Relaxed structures from a DFT study of W (Im-3m); in uniaxial strain normal to (110)

They can include metastable forms, forms that only their symmetry keeps from distorting, and reference structures, such as a clean host or a free molecule. Many lattices were held, and may come from another functional.

The crystal (W), relaxed in r2SCAN with its uniaxial tensile strain held at 1.2% and no other strain:
{"group": "Fmmm", "cell": {"a": 3.167, "b": 4.479, "c": 4.532}, "sites": [["W", "4a", 0, 0, 0]]}

The crystal (W), relaxed in r2SCAN with its uniaxial tensile strain held at 3% and no other strain:
{"group": "Fmmm", "cell": {"a": 3.167, "b": 4.479, "c": 4.613}, "sites": [["W", "4a", 0, 0, 0]]}

The crystal (W), relaxed in r2SCAN with its uniaxial tensile strain held at 6% and no other strain:
{"group": "Fmmm", "cell": {"a": 3.167, "b": 4.479, "c": 4.747}, "sites": [["W", "4a", 0, 0, 0]]}

The crystal (W), relaxed in r2SCAN with its uniaxial tensile strain held at 9% and no other strain:
{"group": "Fmmm", "cell": {"a": 3.167, "b": 4.479, "c": 4.882}, "sites": [["W", "4a", 0, 0, 0]]}

The crystal (W), relaxed in r2SCAN with its uniaxial tensile strain held at 12% and no other strain:
{"group": "Fmmm", "cell": {"a": 3.167, "b": 4.479, "c": 5.016}, "sites": [["W", "4a", 0, 0, 0]]}

The crystal (W), relaxed in r2SCAN with its uniaxial tensile strain held at 15% and no other strain:
{"group": "Fmmm", "cell": {"a": 3.167, "b": 4.479, "c": 5.15}, "sites": [["W", "4a", 0, 0, 0]]}

The crystal (W), relaxed in r2SCAN with its uniaxial tensile strain held at 18% and no other strain:
{"group": "Fmmm", "cell": {"a": 3.167, "b": 4.479, "c": 5.285}, "sites": [["W", "4a", 0, 0, 0]]}

The crystal (W), relaxed in r2SCAN with its uniaxial tensile strain held at 21% and no other strain:
{"group": "Fmmm", "cell": {"a": 3.167, "b": 4.479, "c": 5.419}, "sites": [["W", "4a", 0, 0, 0]]}

The crystal (W), relaxed in r2SCAN with its uniaxial tensile strain held at 24% and no other strain:
{"group": "Fmmm", "cell": {"a": 3.167, "b": 4.479, "c": 5.554}, "sites": [["W", "4a", 0, 0, 0]]}

The crystal (W), relaxed in r2SCAN with its uniaxial tensile strain held at 27% and no other strain:
{"group": "Fmmm", "cell": {"a": 3.167, "b": 4.479, "c": 5.688}, "sites": [["W", "4a", 0, 0, 0]]}

The crystal (W), relaxed in r2SCAN with its uniaxial tensile strain held at 30% and no other strain:
{"group": "Fmmm", "cell": {"a": 3.167, "b": 4.479, "c": 5.822}, "sites": [["W", "4a", 0, 0, 0]]}

The crystal (W), relaxed in r2SCAN with its uniaxial tensile strain held at 33% and no other strain:
{"group": "Fmmm", "cell": {"a": 3.167, "b": 4.479, "c": 5.957}, "sites": [["W", "4a", 0, 0, 0]]}

The crystal (W), relaxed in PBEsol with its uniaxial tensile strain held at 1.2% and no other strain:
{"group": "Fmmm", "cell": {"a": 3.154, "b": 4.46, "c": 4.513}, "sites": [["W", "4a", 0, 0, 0]]}

The crystal (W), relaxed in PBEsol with its uniaxial tensile strain held at 3% and no other strain:
{"group": "Fmmm", "cell": {"a": 3.154, "b": 4.46, "c": 4.594}, "sites": [["W", "4a", 0, 0, 0]]}

The crystal (W), relaxed in PBEsol with its uniaxial tensile strain held at 6% and no other strain:
{"group": "Fmmm", "cell": {"a": 3.154, "b": 4.46, "c": 4.727}, "sites": [["W", "4a", 0, 0, 0]]}

The crystal (W), relaxed in PBEsol with its uniaxial tensile strain held at 9% and no other strain:
{"group": "Fmmm", "cell": {"a": 3.154, "b": 4.46, "c": 4.861}, "sites": [["W", "4a", 0, 0, 0]]}

The crystal (W), relaxed in PBEsol with its uniaxial tensile strain held at 12% and no other strain:
{"group": "Fmmm", "cell": {"a": 3.154, "b": 4.46, "c": 4.995}, "sites": [["W", "4a", 0, 0, 0]]}

The crystal (W), relaxed in PBEsol with its uniaxial tensile strain held at 15% and no other strain:
{"group": "Fmmm", "cell": {"a": 3.154, "b": 4.46, "c": 5.129}, "sites": [["W", "4a", 0, 0, 0]]}

The crystal (W), relaxed in PBEsol with its uniaxial tensile strain held at 18% and no other strain:
{"group": "Fmmm", "cell": {"a": 3.154, "b": 4.46, "c": 5.262}, "sites": [["W", "4a", 0, 0, 0]]}

The crystal (W), relaxed in PBEsol with its uniaxial tensile strain held at 21% and no other strain:
{"group": "Fmmm", "cell": {"a": 3.154, "b": 4.46, "c": 5.396}, "sites": [["W", "4a", 0, 0, 0]]}

The crystal (W), relaxed in PBEsol with its uniaxial tensile strain held at 24% and no other strain:
{"group": "Fmmm", "cell": {"a": 3.154, "b": 4.46, "c": 5.53}, "sites": [["W", "4a", 0, 0, 0]]}

The crystal (W), relaxed in PBEsol with its uniaxial tensile strain held at 27% and no other strain:
{"group": "Fmmm", "cell": {"a": 3.154, "b": 4.46, "c": 5.664}, "sites": [["W", "4a", 0, 0, 0]]}

The crystal (W), relaxed in PBEsol with its uniaxial tensile strain held at 30% and no other strain:
{"group": "Fmmm", "cell": {"a": 3.154, "b": 4.46, "c": 5.798}, "sites": [["W", "4a", 0, 0, 0]]}

The crystal (W), relaxed in PBEsol with its uniaxial tensile strain held at 33% and no other strain:
{"group": "Fmmm", "cell": {"a": 3.154, "b": 4.46, "c": 5.931}, "sites": [["W", "4a", 0, 0, 0]]}

The crystal (W), relaxed in RPBE with its uniaxial tensile strain held at 1.2% and no other strain:
{"group": "Fmmm", "cell": {"a": 3.196, "b": 4.519, "c": 4.574}, "sites": [["W", "4a", 0, 0, 0]]}

The crystal (W), relaxed in RPBE with its uniaxial tensile strain held at 3% and no other strain:
{"group": "Fmmm", "cell": {"a": 3.196, "b": 4.519, "c": 4.655}, "sites": [["W", "4a", 0, 0, 0]]}

The crystal (W), relaxed in RPBE with its uniaxial tensile strain held at 6% and no other strain:
{"group": "Fmmm", "cell": {"a": 3.196, "b": 4.519, "c": 4.791}, "sites": [["W", "4a", 0, 0, 0]]}

The crystal (W), relaxed in RPBE with its uniaxial tensile strain held at 9% and no other strain:
{"group": "Fmmm", "cell": {"a": 3.196, "b": 4.519, "c": 4.926}, "sites": [["W", "4a", 0, 0, 0]]}

The crystal (W), relaxed in RPBE with its uniaxial tensile strain held at 12% and no other strain:
{"group": "Fmmm", "cell": {"a": 3.196, "b": 4.519, "c": 5.062}, "sites": [["W", "4a", 0, 0, 0]]}

The crystal (W), relaxed in RPBE with its uniaxial tensile strain held at 15% and no other strain:
{"group": "Fmmm", "cell": {"a": 3.196, "b": 4.519, "c": 5.197}, "sites": [["W", "4a", 0, 0, 0]]}

The crystal (W), relaxed in RPBE with its uniaxial tensile strain held at 18% and no other strain:
{"group": "Fmmm", "cell": {"a": 3.196, "b": 4.519, "c": 5.333}, "sites": [["W", "4a", 0, 0, 0]]}

The crystal (W), relaxed in RPBE with its uniaxial tensile strain held at 21% and no other strain:
{"group": "Fmmm", "cell": {"a": 3.196, "b": 4.519, "c": 5.469}, "sites": [["W", "4a", 0, 0, 0]]}

The crystal (W), relaxed in RPBE with its uniaxial tensile strain held at 24% and no other strain:
{"group": "Fmmm", "cell": {"a": 3.196, "b": 4.519, "c": 5.604}, "sites": [["W", "4a", 0, 0, 0]]}

The crystal (W), relaxed in RPBE with its uniaxial tensile strain held at 27% and no other strain:
{"group": "Fmmm", "cell": {"a": 3.196, "b": 4.519, "c": 5.74}, "sites": [["W", "4a", 0, 0, 0]]}

The crystal (W), relaxed in RPBE with its uniaxial tensile strain held at 30% and no other strain:
{"group": "Fmmm", "cell": {"a": 3.196, "b": 4.519, "c": 5.875}, "sites": [["W", "4a", 0, 0, 0]]}

The crystal (W), relaxed in RPBE with its uniaxial tensile strain held at 33% and no other strain:
{"group": "Fmmm", "cell": {"a": 3.196, "b": 4.519, "c": 6.011}, "sites": [["W", "4a", 0, 0, 0]]}
